Relaxed structures: AgGaS2

In AgGaS2, a fraction x of the S atoms was replaced by Se. Every composition used one cell of 16 atoms with 8 of these sites, and the atoms and the lattice relaxed.

AgGaS2 (Pna21), relaxed in HSE06:
{"group": "Pna2_1", "cell": {"a": 6.673, "b": 8.076, "c": 6.488}, "sites": [["Ag", "4a", 0.0863, 0.1246, 0.0015], ["Ga", "4a", 0.0683, 0.6261, 0.0073], ["S", "4a", 0.0581, 0.608, 0.6539], ["S", "4a", 0.1022, 0.1418, 0.6089]]}

AgGaS2 (Pna21), relaxed in PBEsol:
{"group": "Pna2_1", "cell": {"a": 6.612, "b": 7.909, "c": 6.424}, "sites": [["Ag", "4a", 0.0889, 0.1268, 0.9992], ["Ga", "4a", 0.0704, 0.6266, 0.0081], ["S", "4a", 0.0625, 0.612, 0.6511], ["S", "4a", 0.0979, 0.1357, 0.6131]]}

AgGaS2 (Pna21), relaxed in r2SCAN:
{"group": "Pna2_1", "cell": {"a": 6.633, "b": 8.043, "c": 6.477}, "sites": [["Ag", "4a", 0.0852, 0.126, 0], ["Ga", "4a", 0.0688, 0.6261, 0.0076], ["S", "4a", 0.0591, 0.6083, 0.6542], ["S", "4a", 0.1004, 0.1405, 0.6096]]}

Ag4Ga4Se3S5 (P1), relaxed in PBEsol:
16
Lattice="6.7201 0.0328 -0.0032 0.0395 8.0465 -0.0382 -0.0031 -0.0308 6.5558" pbc="T T T"
Ga 0.516 5.081 0.005
Ag 3.866 3.028 0.095
Ga 3.882 7.051 0.063
S 2.709 5.177 0.703
S 6.103 6.976 0.708
Se 6.334 3.101 0.949
S 2.934 0.897 0.997
Ag 2.621 5.12 3.161
Ag 6.329 7.041 3.179
Ga 2.857 1.022 3.303
Ga 6.287 3.008 3.368
S 0.674 1.069 4.021
Se 3.969 3.012 4.048
Se 3.9 7.11 4.202
S 0.418 4.899 4.266
Ag 0.658 0.856 6.498

Ag4Ga4Se3S5 (P1), relaxed in r2SCAN:
16
Lattice="6.738 0.0379 -0.0015 0.045 8.1799 -0.054 -0.0014 -0.0439 6.6088" pbc="T T T"
Ga 0.511 5.161 -0.009
Ga 3.886 7.172 0.047
Ag 3.869 3.076 0.102
S 2.707 5.3 0.67
S 6.102 7.055 0.689
S 2.961 0.882 1.025
Se 6.387 3.186 0.97
Ag 2.661 5.182 3.173
Ag 6.365 7.166 3.211
Ga 2.877 1.033 3.326
Ga 6.317 3.071 3.386
S 0.691 1.128 4.026
Se 4.001 3.02 4.06
Se 3.884 7.25 4.242
S 0.408 4.95 4.31
Ag 0.63 0.843 6.549

AgGaSeS (Pc), relaxed in HSE06:
{"group": "Pc", "cell": {"a": 6.647, "b": 6.847, "c": 10.53, "beta": 128.41}, "sites": [["Ag", "2a", 0.6412, 0.1764, 0.6254], ["Ag", "2a", 0.8628, 0.3527, 0.3763], ["Ga", "2a", 0.1399, 0.1882, 0.1264], ["Ga", "2a", 0.3752, 0.3249, 0.8736], ["S", "2a", 0.0489, 0.3109, 0.8937], ["S", "2a", 0.462, 0.3546, 0.3561], ["Se", "2a", 0.2505, 0.1522, 0.6351], ["Se", "2a", 0.7625, 0.1912, 0.1134]]}

AgGaSeS (Pc), relaxed in PBEsol:
{"group": "Pc", "cell": {"a": 6.584, "b": 6.791, "c": 10.374, "beta": 128.83}, "sites": [["Ag", "2a", 0.641, 0.1797, 0.6275], ["Ag", "2a", 0.856, 0.3601, 0.3717], ["Ga", "2a", 0.1417, 0.1853, 0.1278], ["Ga", "2a", 0.3766, 0.3259, 0.8734], ["S", "2a", 0.044, 0.3135, 0.8908], ["S", "2a", 0.4728, 0.3515, 0.3625], ["Se", "2a", 0.247, 0.1571, 0.6285], ["Se", "2a", 0.7638, 0.184, 0.1177]]}

AgGaSeS (Pc), relaxed in r2SCAN:
{"group": "Pc", "cell": {"a": 6.637, "b": 6.81, "c": 10.489, "beta": 128.47}, "sites": [["Ag", "2a", 0.643, 0.1806, 0.6272], ["Ag", "2a", 0.8581, 0.3552, 0.3744], ["Ga", "2a", 0.1399, 0.1869, 0.1266], ["Ga", "2a", 0.3761, 0.3248, 0.8736], ["S", "2a", 0.0499, 0.3114, 0.8939], ["S", "2a", 0.4633, 0.353, 0.3574], ["Se", "2a", 0.2497, 0.1543, 0.6332], ["Se", "2a", 0.763, 0.1894, 0.1139]]}

Ag4Ga4Se7S (P1), relaxed in PBEsol:
16
Lattice="6.9401 -0.0074 0.0171 -0.0088 8.2315 -0.0217 0.0166 -0.0175 6.6864" pbc="T T T"
Ag 0.806 1.116 0.02
Ag 4.017 2.955 0.037
Ga 0.469 5.185 0.052
Ga 3.949 7.219 0.069
Se 6.286 7.208 0.746
Se 2.8 5.196 0.754
S 3.057 0.882 1.029
Se 6.457 3.159 0.977
Ga 2.985 1.017 3.341
Ag 2.833 5.105 3.336
Ag 6.278 7.199 3.325
Ga 6.452 3.054 3.405
Se 0.689 1.082 4.117
Se 4.133 2.986 4.128
Se 0.432 5.077 4.31
Se 3.891 7.264 4.323

Ag4Ga4Se7S (P1), relaxed in r2SCAN:
16
Lattice="6.9598 -0.0112 0.0183 -0.0132 8.3561 -0.0278 0.0176 -0.0226 6.7408" pbc="T T T"
Ag 0.799 1.133 0.012
Ag 4.007 3.008 0.04
Ga 0.459 5.262 0.046
Ga 3.95 7.331 0.067
Se 2.79 5.313 0.739
Se 6.287 7.278 0.729
Se 6.497 3.233 1.002
S 3.09 0.864 1.063
Ga 3.001 1.022 3.37
Ga 6.478 3.099 3.427
Ag 2.861 5.171 3.363
Ag 6.301 7.294 3.352
Se 0.7 1.128 4.12
Se 4.159 2.992 4.139
Se 0.412 5.12 4.362
Se 3.872 7.398 4.378

AgGaSe2 (Pna21), relaxed in HSE06:
{"group": "Pna2_1", "cell": {"a": 7.022, "b": 8.442, "c": 6.805}, "sites": [["Ag", "4a", 0.0909, 0.1235, 0.0015], ["Ga", "4a", 0.0693, 0.6264, 0.0076], ["Se", "4a", 0.0593, 0.6121, 0.6503], ["Se", "4a", 0.0994, 0.1379, 0.6121]]}

AgGaSe2 (Pna21), relaxed in PBEsol:
{"group": "Pna2_1", "cell": {"a": 6.97, "b": 8.284, "c": 6.74}, "sites": [["Ag", "4a", 0.093, 0.125, 0], ["Ga", "4a", 0.0713, 0.6269, 0.0083], ["Se", "4a", 0.063, 0.616, 0.6473], ["Se", "4a", 0.0956, 0.1324, 0.6159]]}

AgGaSe2 (Pna21), relaxed in r2SCAN:
{"group": "Pna2_1", "cell": {"a": 6.988, "b": 8.408, "c": 6.794}, "sites": [["Ag", "4a", 0.0907, 0.1245, 0.0003], ["Ga", "4a", 0.0699, 0.6264, 0.0079], ["Se", "4a", 0.0597, 0.6125, 0.6505], ["Se", "4a", 0.0978, 0.1367, 0.6128]]}
